Relaxed crystal structures

Ce2(CN2)NCl (Cmmm), relaxed in r2SCAN:
{"group": "Cmmm", "cell": {"a": 9.445, "b": 13.356, "c": 3.887}, "sites": [["Ce", "4g", 0.2101, 0, 0], ["Ce", "4j", 0, 0.3649, 0.5], ["C", "4e", 0.25, 0.25, 0], ["N", "4h", 0.3438, 0, 0.5], ["N", "8p", 0.173, 0.3238, 0], ["Cl", "4j", 0, 0.1232, 0.5]]}
